Relaxed structures: Pna21 ZnGeN2(010) on Pnma Sr2Si(001)

3 cells of ZnGeN2(010) on 2 of Sr2Si(001), with [001] along [010]; the film is strained by −0.8% and −1.2% in the plane and +0.8% along its normal. The learned potential PET-MAD placed the film on the substrate, for up to three pairs of terminations. DFT then relaxed up to 6 Å on each side of the interface, with the rest of the substrate held and the rest of the film rigid, and the same atoms of each slab alone.

The interface (36 Ge, 72 N, 20 Si, 40 Sr and 36 Zn atoms), relaxed in r2SCAN+rVV10:
204
Lattice="5.1204 0 0 0 16.1815 0 0 0 56" pbc="T T F"
Sr 3.841 3.73 6.992
Sr 3.841 11.821 6.992
Sr 1.273 7.057 7.624
Sr 1.273 15.148 7.624
Si 1.279 2.076 7.773
Si 1.279 10.166 7.773
Sr 3.838 1.156 9.36
Si 3.834 6.065 9.413
Sr 3.838 9.247 9.36
Si 3.834 14.156 9.413
Sr 1.278 4.011 10.204
Sr 1.278 12.102 10.204
Sr 1.283 8.001 11.656
Sr 1.283 16.092 11.656
Si 3.84 2.051 12.364
Si 3.84 10.142 12.364
Sr 3.84 5.275 12.601
Sr 3.84 13.366 12.601
Sr 1.28 2.816 14.09
Sr 1.28 10.907 14.09
Si 1.28 6.04 14.327
Si 1.28 14.13 14.327
Sr 3.84 0.155 15.022
Sr 3.84 8.246 15.022
Sr 3.84 4.2 16.449
Sr 3.84 12.291 16.449
Si 1.28 1.994 17.144
Si 1.28 10.085 17.144
Sr 1.28 6.861 17.381
Sr 1.28 14.952 17.381
Sr 3.84 1.23 18.87
Sr 3.84 9.32 18.87
Si 3.84 6.096 19.107
Si 3.84 14.187 19.107
Sr 1.28 3.891 19.802
Sr 1.28 11.981 19.802
Sr 1.28 7.936 21.229
Sr 1.28 16.027 21.229
Si 3.84 2.051 21.924
Si 3.84 10.142 21.924
Sr 3.84 5.275 22.161
Sr 3.84 13.366 22.161
Sr 1.28 2.816 23.65
Sr 1.28 10.907 23.65
Si 1.28 6.04 23.887
Si 1.28 14.13 23.887
Sr 3.852 0.253 24.603
Sr 3.834 8.206 24.84
Sr 3.854 12.367 25.689
Sr 3.779 4.332 25.918
Si 1.336 1.812 26.613
Si 1.327 10.127 26.687
Sr 1.318 14.89 26.861
Sr 3.892 10.415 28.382
Si 3.882 13.757 28.408
Sr 3.886 0.877 28.721
Sr 1.099 3.796 28.915
Sr 1.207 7.724 28.864
Sr 1.264 12.52 29.511
Si 3.632 6.07 29.711
N 4.307 10.377 30.823
Ge 3.931 3.284 30.916
N 4.572 5.206 30.937
Ge 3.786 14.327 30.873
N 4.327 16.082 30.94
Ge 3.77 8.563 31.043
N 2.058 3.393 31.189
Zn 1.498 5.354 31.202
N 1.913 8.618 31.196
N 1.954 14.175 31.192
Zn 1.089 15.95 31.294
Zn 1.014 10.308 31.444
N 4.514 13.369 32.409
Zn 3.807 11.467 32.529
N 4.581 2.664 32.579
N 4.529 7.941 32.641
Zn 3.846 0.761 32.656
Ge 1.304 2.603 32.67
Zn 3.919 6.016 32.721
Ge 1.24 13.367 32.679
N 1.836 0.821 32.804
Ge 1.258 7.892 32.766
N 1.793 11.57 32.752
N 1.903 6.183 32.922
N 1.845 3.465 34.237
N 1.805 8.893 34.23
Zn 3.835 14.18 34.223
N 1.8 14.264 34.204
Zn 3.857 3.391 34.287
Zn 3.823 8.812 34.311
Ge 1.251 10.656 34.323
Ge 1.27 16.051 34.308
Ge 1.295 5.21 34.375
N 4.574 5.284 34.446
N 4.519 10.73 34.358
N 4.539 16.086 34.39
N 1.986 0.611 35.83
N 1.977 11.422 35.821
Ge 3.836 0.678 35.915
Zn 1.276 2.508 35.924
N 1.994 6.025 35.863
Ge 3.838 6.077 35.934
Zn 1.273 7.913 35.933
Ge 3.829 11.475 35.911
Zn 1.272 13.326 35.921
N 4.38 2.449 36.015
N 4.38 7.843 36.015
N 4.38 13.237 36.015
N 4.379 5.146 37.433
N 4.379 10.54 37.433
N 4.379 15.934 37.433
Ge 3.831 3.378 37.53
Zn 1.277 5.219 37.54
Ge 3.831 8.772 37.53
Zn 1.277 10.613 37.54
Ge 3.831 14.166 37.53
Zn 1.277 16.007 37.54
N 1.981 3.32 37.628
N 1.981 8.714 37.628
N 1.981 14.107 37.628
Zn 3.836 0.717 39.144
N 4.541 2.615 39.055
Zn 3.836 6.111 39.144
N 4.541 8.009 39.055
Zn 3.836 11.504 39.144
N 4.541 13.403 39.055
Ge 1.271 2.558 39.153
Ge 1.271 7.952 39.153
Ge 1.271 13.345 39.153
N 1.82 0.789 39.251
N 1.82 6.183 39.251
N 1.82 11.577 39.251
N 1.82 3.487 40.668
N 1.82 8.88 40.668
N 1.82 14.274 40.668
Zn 3.837 3.413 40.775
Ge 1.271 5.255 40.767
Zn 3.837 8.807 40.775
Ge 1.271 10.649 40.767
Zn 3.837 14.201 40.775
Ge 1.271 16.042 40.767
N 4.542 5.312 40.862
N 4.542 10.706 40.862
N 4.542 16.1 40.862
N 1.981 0.624 42.292
N 1.981 6.018 42.292
N 1.981 11.412 42.292
Ge 3.831 0.681 42.387
Zn 1.278 2.522 42.378
Ge 3.831 6.074 42.387
Zn 1.278 7.916 42.378
Ge 3.831 11.468 42.387
Zn 1.278 13.31 42.378
N 4.38 2.449 42.486
N 4.38 7.843 42.486
N 4.38 13.237 42.486
N 4.379 5.146 43.903
N 4.379 10.54 43.903
N 4.379 15.934 43.903
Ge 3.831 3.378 44
Zn 1.277 5.219 44.011
Ge 3.831 8.772 44
Zn 1.277 10.613 44.011
Ge 3.831 14.166 44
Zn 1.277 16.007 44.011
N 1.981 3.32 44.098
N 1.981 8.714 44.098
N 1.981 14.107 44.098
N 4.534 2.622 45.532
N 4.534 8.016 45.532
N 4.534 13.41 45.532
Zn 3.831 0.72 45.575
Ge 1.263 2.557 45.612
Zn 3.831 6.113 45.575
Ge 1.263 7.951 45.612
Zn 3.831 11.507 45.575
Ge 1.263 13.345 45.612
N 1.812 0.785 45.714
N 1.812 6.179 45.714
N 1.812 11.573 45.714
N 1.812 3.484 47.137
N 1.812 8.878 47.137
N 1.812 14.272 47.137
Ge 1.284 5.246 47.246
Ge 1.284 10.639 47.246
Ge 1.284 16.033 47.246
Zn 3.822 3.444 47.301
N 4.552 5.296 47.342
Zn 3.822 8.838 47.301
N 4.552 10.69 47.342
Zn 3.822 14.231 47.301
N 4.552 16.084 47.342
Ge 3.738 0.971 48.576
Ge 3.738 6.364 48.576
Ge 3.738 11.758 48.576
N 1.994 0.656 48.735
Zn 1.128 2.423 48.715
N 1.994 6.05 48.735
Zn 1.128 7.817 48.715
N 1.994 11.444 48.735
Zn 1.128 13.21 48.715
N 4.38 2.535 49.028
N 4.38 7.929 49.028
N 4.38 13.323 49.028

The strained slab of Pna21 ZnGeN2(010) alone (36 Ge, 72 N and 36 Zn atoms), relaxed in r2SCAN+rVV10:
144
Lattice="5.1204 0 0 0 16.1815 0 0 0 32" pbc="T T F"
N 4.377 5.226 6.929
N 4.377 10.62 6.929
N 4.377 16.013 6.929
N 1.995 3.342 7.228
Zn 1.133 5.115 7.238
N 1.995 8.736 7.228
Zn 1.133 10.509 7.238
N 1.995 14.13 7.228
Zn 1.133 15.903 7.238
Ge 3.743 3.65 7.366
Ge 3.743 9.043 7.366
Ge 3.743 14.437 7.366
N 4.553 2.587 8.623
N 4.553 7.98 8.623
N 4.553 13.374 8.623
Zn 3.832 0.728 8.654
Ge 1.286 2.535 8.712
Zn 3.832 6.122 8.654
Ge 1.286 7.929 8.712
Zn 3.832 11.516 8.654
Ge 1.286 13.322 8.712
N 1.825 0.774 8.825
N 1.825 6.168 8.825
N 1.825 11.562 8.825
N 1.818 3.465 10.251
Ge 1.27 5.235 10.344
N 1.818 8.859 10.251
Ge 1.27 10.629 10.344
N 1.818 14.253 10.251
Ge 1.27 16.023 10.344
Zn 3.837 3.399 10.373
N 4.54 5.302 10.427
Zn 3.837 8.793 10.373
N 4.54 10.696 10.427
Zn 3.837 14.187 10.373
N 4.54 16.09 10.427
N 1.984 0.606 11.864
N 1.984 6 11.864
N 1.984 11.394 11.864
Ge 3.834 0.664 11.954
Zn 1.281 2.507 11.953
Ge 3.834 6.058 11.954
Zn 1.281 7.901 11.953
Ge 3.834 11.451 11.954
Zn 1.281 13.294 11.953
N 4.384 2.432 12.054
N 4.384 7.826 12.054
N 4.384 13.22 12.054
N 4.383 5.129 13.472
N 4.383 10.523 13.472
N 4.383 15.917 13.472
Ge 3.835 3.361 13.569
Zn 1.281 5.202 13.579
Ge 3.835 8.755 13.569
Zn 1.281 10.596 13.579
Ge 3.835 14.149 13.569
Zn 1.281 15.99 13.579
N 1.985 3.303 13.667
N 1.985 8.696 13.667
N 1.985 14.09 13.667
N 4.545 2.598 15.094
N 4.545 7.992 15.094
N 4.545 13.386 15.094
Zn 3.84 0.699 15.184
Ge 1.275 2.541 15.192
Zn 3.84 6.093 15.184
Ge 1.275 7.934 15.192
Zn 3.84 11.487 15.184
Ge 1.275 13.328 15.192
N 1.824 0.772 15.29
N 1.824 6.166 15.29
N 1.824 11.56 15.29
N 1.824 3.469 16.707
N 1.824 8.863 16.707
N 1.824 14.257 16.707
Zn 3.841 3.396 16.814
Ge 1.275 5.237 16.806
Zn 3.841 8.79 16.814
Ge 1.275 10.631 16.806
Zn 3.841 14.184 16.814
Ge 1.275 16.025 16.806
N 4.546 5.295 16.902
N 4.546 10.689 16.902
N 4.546 16.083 16.902
N 1.985 0.607 18.331
N 1.985 6 18.331
N 1.985 11.394 18.331
Ge 3.835 0.663 18.427
Zn 1.282 2.505 18.418
Ge 3.835 6.057 18.427
Zn 1.282 7.899 18.418
Ge 3.835 11.451 18.427
Zn 1.282 13.293 18.418
N 4.384 2.432 18.525
N 4.384 7.826 18.525
N 4.384 13.22 18.525
N 4.383 5.129 19.942
N 4.383 10.523 19.942
N 4.383 15.917 19.942
Ge 3.835 3.361 20.04
Zn 1.281 5.202 20.05
Ge 3.835 8.755 20.04
Zn 1.281 10.596 20.05
Ge 3.835 14.149 20.04
Zn 1.281 15.99 20.05
N 1.985 3.303 20.138
N 1.985 8.696 20.138
N 1.985 14.09 20.138
Zn 3.835 0.702 21.614
N 4.537 2.605 21.571
Zn 3.835 6.096 21.614
N 4.537 7.999 21.571
Zn 3.835 11.49 21.614
N 4.537 13.393 21.571
Ge 1.267 2.54 21.651
Ge 1.267 7.933 21.651
Ge 1.267 13.327 21.651
N 1.816 0.768 21.753
N 1.816 6.162 21.753
N 1.816 11.556 21.753
N 1.815 3.467 23.177
N 1.815 8.861 23.177
N 1.815 14.255 23.177
Zn 3.826 3.426 23.341
Ge 1.288 5.228 23.285
Zn 3.826 8.82 23.341
Ge 1.288 10.622 23.285
Zn 3.826 14.214 23.341
Ge 1.288 16.016 23.285
N 4.556 5.279 23.381
N 4.556 10.673 23.381
N 4.556 16.067 23.381
Ge 3.742 0.953 24.616
Ge 3.742 6.347 24.616
Ge 3.742 11.741 24.616
N 1.998 0.639 24.775
Zn 1.132 2.406 24.754
N 1.998 6.033 24.775
Zn 1.132 7.799 24.754
N 1.998 11.427 24.775
Zn 1.132 13.193 24.754
N 4.384 2.518 25.067
N 4.384 7.912 25.067
N 4.384 13.306 25.067

The interface (36 Ge, 72 N, 20 Si, 40 Sr and 36 Zn atoms), relaxed in r2SCAN+rVV10:
204
Lattice="5.1204 0 0 0 16.1815 0 0 0 56" pbc="T T F"
Sr 3.841 3.73 7.023
Sr 3.841 11.821 7.023
Sr 1.273 7.057 7.655
Sr 1.273 15.148 7.655
Si 1.279 2.076 7.803
Si 1.279 10.166 7.803
Sr 3.838 1.156 9.391
Si 3.834 6.065 9.444
Sr 3.838 9.247 9.391
Si 3.834 14.156 9.444
Sr 1.278 4.011 10.235
Sr 1.278 12.102 10.235
Sr 1.283 8.001 11.687
Sr 1.283 16.092 11.687
Si 3.84 2.051 12.395
Si 3.84 10.142 12.395
Sr 3.84 5.275 12.632
Sr 3.84 13.366 12.632
Sr 1.28 2.816 14.121
Sr 1.28 10.907 14.121
Si 1.28 6.04 14.358
Si 1.28 14.13 14.358
Sr 3.84 0.155 15.053
Sr 3.84 8.246 15.053
Sr 3.84 4.2 16.48
Sr 3.84 12.291 16.48
Si 1.28 1.994 17.175
Si 1.28 10.085 17.175
Sr 1.28 6.861 17.412
Sr 1.28 14.952 17.412
Sr 3.84 1.23 18.901
Sr 3.84 9.32 18.901
Si 3.84 6.096 19.138
Si 3.84 14.187 19.138
Sr 1.28 3.891 19.833
Sr 1.28 11.981 19.833
Sr 1.28 7.936 21.26
Sr 1.28 16.027 21.26
Si 3.84 2.051 21.955
Si 3.84 10.142 21.955
Sr 3.84 5.275 22.192
Sr 3.84 13.366 22.192
Sr 1.28 2.816 23.681
Sr 1.28 10.907 23.681
Si 1.28 6.04 23.918
Si 1.28 14.13 23.918
Sr 3.852 8.323 24.643
Sr 3.844 0.151 24.86
Sr 3.869 4.277 25.743
Sr 3.819 12.393 25.9
Si 1.36 9.878 26.623
Si 1.26 2.122 26.725
Sr 1.322 6.77 26.915
Si 3.887 5.715 28.435
Sr 3.807 2.386 28.511
Sr 1.244 15.839 28.748
Sr 3.88 9.001 28.765
Sr 1.133 11.941 28.833
Sr 1.176 4.472 29.653
Si 3.697 14.195 29.711
N 1.95 0.605 30.909
Ge 3.724 6.277 30.864
Ge 3.9 11.439 30.895
Ge 3.773 0.53 31.011
N 4.367 2.428 31.032
N 1.925 6.213 31.049
N 2.067 11.565 30.995
N 4.344 8.055 31.098
N 4.543 13.441 31.132
Zn 1.503 13.455 31.198
Zn 1.143 7.906 31.326
Zn 1.136 2.178 31.476
N 4.396 5.224 32.369
Ge 3.843 3.461 32.543
N 4.437 10.674 32.572
Zn 1.331 10.776 32.626
N 4.427 16.03 32.63
N 1.984 3.426 32.734
Zn 1.282 5.368 32.703
Ge 3.855 8.923 32.663
Zn 1.33 16.06 32.706
N 2.01 8.87 32.819
Ge 3.941 14.259 32.751
N 2.099 14.231 32.889
N 4.559 2.761 34.127
Zn 3.879 6.186 34.2
N 4.571 8.095 34.176
N 4.632 13.48 34.24
Zn 3.863 0.855 34.294
Ge 1.288 2.683 34.308
Ge 1.303 8.067 34.318
Zn 3.885 11.579 34.263
N 1.845 0.916 34.398
N 1.858 6.29 34.402
N 1.881 11.667 34.42
Ge 1.354 13.417 34.364
N 1.851 3.602 35.804
N 1.856 8.981 35.828
N 1.875 14.396 35.843
Zn 3.873 3.527 35.893
Ge 1.304 5.371 35.911
Zn 3.878 8.906 35.901
Ge 1.306 10.745 35.914
Zn 3.888 14.307 35.928
Ge 1.307 16.154 35.91
N 4.577 0.03 36
N 4.577 5.423 36
N 4.577 10.817 36
N 2.018 0.734 37.426
N 2.018 6.128 37.426
N 2.018 11.522 37.426
Ge 3.868 0.791 37.525
Zn 1.313 2.633 37.516
Ge 3.868 6.185 37.525
Zn 1.313 8.026 37.516
Ge 3.868 11.579 37.525
Zn 1.313 13.42 37.516
N 4.417 2.56 37.623
N 4.417 7.954 37.623
N 4.417 13.348 37.623
N 4.417 5.256 39.04
N 4.417 10.65 39.04
N 4.417 16.044 39.04
Ge 3.868 3.489 39.138
Zn 1.313 5.33 39.147
Ge 3.868 8.882 39.138
Zn 1.313 10.724 39.147
Ge 3.868 14.276 39.138
Zn 1.313 16.118 39.147
N 2.018 3.431 39.234
N 2.018 8.824 39.234
N 2.018 14.218 39.234
N 4.578 2.725 40.663
N 4.578 8.119 40.663
N 4.578 13.513 40.663
Zn 3.875 0.827 40.75
Ge 1.308 2.669 40.759
Zn 3.875 6.221 40.75
Ge 1.308 8.062 40.759
Zn 3.875 11.614 40.75
Ge 1.308 13.456 40.759
N 1.856 0.9 40.857
N 1.856 6.294 40.857
N 1.856 11.688 40.857
N 1.855 3.597 42.275
N 1.855 8.991 42.275
N 1.855 14.385 42.275
Zn 3.874 3.524 42.382
Ge 1.307 5.365 42.372
Zn 3.874 8.918 42.382
Ge 1.307 10.759 42.372
Zn 3.874 14.312 42.382
Ge 1.307 16.153 42.372
N 4.577 0.03 42.47
N 4.577 5.423 42.47
N 4.577 10.817 42.47
N 2.018 0.734 43.897
N 2.018 6.128 43.897
N 2.018 11.522 43.897
Ge 3.868 0.791 43.995
Zn 1.313 2.633 43.986
Ge 3.868 6.185 43.995
Zn 1.313 8.026 43.986
Ge 3.868 11.579 43.995
Zn 1.313 13.42 43.986
N 4.417 2.56 44.093
N 4.417 7.954 44.093
N 4.417 13.348 44.093
N 4.407 5.266 45.519
N 4.407 10.659 45.519
N 4.407 16.053 45.519
Ge 3.863 3.492 45.594
Zn 1.304 5.312 45.576
Ge 3.863 8.886 45.594
Zn 1.304 10.706 45.576
Ge 3.863 14.28 45.594
Zn 1.304 16.1 45.576
N 2.012 3.416 45.703
N 2.012 8.809 45.703
N 2.012 14.203 45.703
N 4.569 2.735 47.132
N 4.569 8.129 47.132
N 4.569 13.523 47.132
Ge 1.295 2.653 47.239
Ge 1.295 8.047 47.239
Ge 1.295 13.441 47.239
N 1.872 0.901 47.341
Zn 3.868 0.858 47.286
N 1.872 6.295 47.341
Zn 3.868 6.252 47.286
Zn 3.868 11.646 47.286
N 1.872 11.689 47.341
Ge 1.092 5.205 48.585
Ge 1.092 10.599 48.585
Ge 1.092 15.993 48.585
N 1.857 3.581 48.737
Zn 3.76 3.752 48.674
N 1.857 8.975 48.737
Zn 3.76 9.146 48.674
N 1.857 14.369 48.737
Zn 3.76 14.54 48.674
N 4.546 0.077 49
N 4.546 5.471 49
N 4.546 10.865 49

The strained slab of Pna21 ZnGeN2(010) alone (36 Ge, 72 N and 36 Zn atoms), relaxed in r2SCAN+rVV10:
144
Lattice="5.1204 0 0 0 16.1815 0 0 0 32" pbc="T T F"
N 1.993 0.686 6.953
N 1.993 6.08 6.953
N 1.993 11.474 6.953
N 4.432 2.57 7.219
N 4.432 7.964 7.219
N 4.432 13.358 7.219
Ge 3.669 0.941 7.348
Zn 1.223 2.42 7.259
Ge 3.669 6.335 7.348
Zn 1.223 7.814 7.259
Ge 3.669 11.729 7.348
Zn 1.223 13.208 7.259
N 4.445 5.252 8.615
N 4.445 10.646 8.615
N 4.445 16.04 8.615
Ge 3.872 3.499 8.709
Zn 1.323 5.294 8.653
Ge 3.872 8.893 8.709
Zn 1.322 10.688 8.652
Ge 3.872 14.287 8.709
Zn 1.323 16.081 8.652
N 2.026 3.421 8.827
N 2.026 8.815 8.827
N 2.026 14.209 8.827
N 4.586 2.737 10.252
N 4.586 8.131 10.252
N 4.586 13.525 10.252
Zn 3.883 0.839 10.363
N 1.865 0.885 10.431
Ge 1.316 2.656 10.354
Zn 3.883 6.233 10.363
N 1.865 6.279 10.431
Ge 1.316 8.05 10.354
Zn 3.883 11.627 10.363
N 1.865 11.673 10.431
Ge 1.316 13.444 10.354
N 1.87 3.589 11.863
Ge 1.324 5.356 11.948
N 1.87 8.983 11.863
Ge 1.324 10.75 11.948
N 1.87 14.377 11.863
Ge 1.324 16.144 11.948
N 4.593 0.025 12.049
Zn 3.886 3.518 11.965
N 4.593 5.419 12.049
Zn 3.886 8.912 11.965
N 4.593 10.812 12.049
Zn 3.886 14.306 11.965
N 2.033 0.729 13.476
N 2.033 6.123 13.476
N 2.033 11.517 13.476
Ge 3.883 0.787 13.574
Zn 1.328 2.628 13.566
Ge 3.883 6.181 13.574
Zn 1.328 8.022 13.566
Ge 3.883 11.574 13.574
Zn 1.328 13.415 13.566
N 4.432 2.555 13.672
N 4.432 7.949 13.672
N 4.432 13.343 13.672
N 4.432 5.252 15.089
N 4.432 10.646 15.089
N 4.432 16.039 15.089
Ge 3.884 3.484 15.188
Zn 1.329 5.325 15.196
Ge 3.884 8.878 15.188
Zn 1.329 10.719 15.196
Ge 3.884 14.271 15.188
Zn 1.329 16.113 15.196
N 2.033 3.426 15.284
N 2.033 8.82 15.284
N 2.033 14.213 15.284
N 4.593 2.721 16.713
N 4.593 8.114 16.713
N 4.593 13.508 16.713
Zn 3.89 0.822 16.799
Ge 1.323 2.664 16.809
Zn 3.89 6.216 16.799
Ge 1.323 8.058 16.809
Zn 3.89 11.61 16.799
Ge 1.323 13.452 16.809
N 1.871 0.895 16.907
N 1.871 6.289 16.907
N 1.871 11.683 16.907
N 1.871 3.592 18.324
N 1.871 8.986 18.324
N 1.871 14.38 18.324
Zn 3.889 3.519 18.432
Ge 1.323 5.36 18.421
Zn 3.889 8.913 18.432
Ge 1.323 10.754 18.421
Zn 3.889 14.307 18.432
Ge 1.323 16.148 18.421
N 4.593 0.025 18.52
N 4.593 5.419 18.52
N 4.593 10.812 18.52
N 2.033 0.729 19.946
N 2.033 6.123 19.946
N 2.033 11.517 19.946
Ge 3.883 0.787 20.045
Zn 1.328 2.628 20.036
Ge 3.883 6.181 20.045
Zn 1.328 8.022 20.036
Ge 3.883 11.574 20.045
Zn 1.328 13.415 20.036
N 4.432 2.555 20.143
N 4.432 7.949 20.143
N 4.432 13.343 20.143
Ge 3.878 3.488 21.644
Zn 1.32 5.308 21.625
N 4.422 5.261 21.569
Ge 3.878 8.882 21.644
Zn 1.32 10.701 21.625
N 4.422 10.655 21.569
Ge 3.878 14.275 21.644
N 4.422 16.048 21.569
Zn 1.32 16.095 21.625
N 2.027 3.411 21.752
N 2.027 8.805 21.752
N 2.027 14.199 21.752
N 4.584 2.731 23.181
N 4.584 8.124 23.181
N 4.584 13.518 23.181
Zn 3.884 0.853 23.336
Ge 1.31 2.648 23.288
Zn 3.884 6.247 23.336
Ge 1.31 8.042 23.288
Zn 3.884 11.641 23.336
Ge 1.31 13.436 23.288
N 1.887 0.896 23.391
N 1.887 6.29 23.391
N 1.887 11.684 23.391
Ge 1.107 5.2 24.635
Ge 1.107 10.594 24.635
Ge 1.107 15.988 24.635
Zn 3.775 3.747 24.724
Zn 3.775 9.141 24.724
Zn 3.775 14.535 24.724
N 1.872 3.577 24.786
N 1.872 8.97 24.786
N 1.872 14.364 24.786
N 4.561 0.073 25.049
N 4.561 5.466 25.049
N 4.561 10.86 25.049
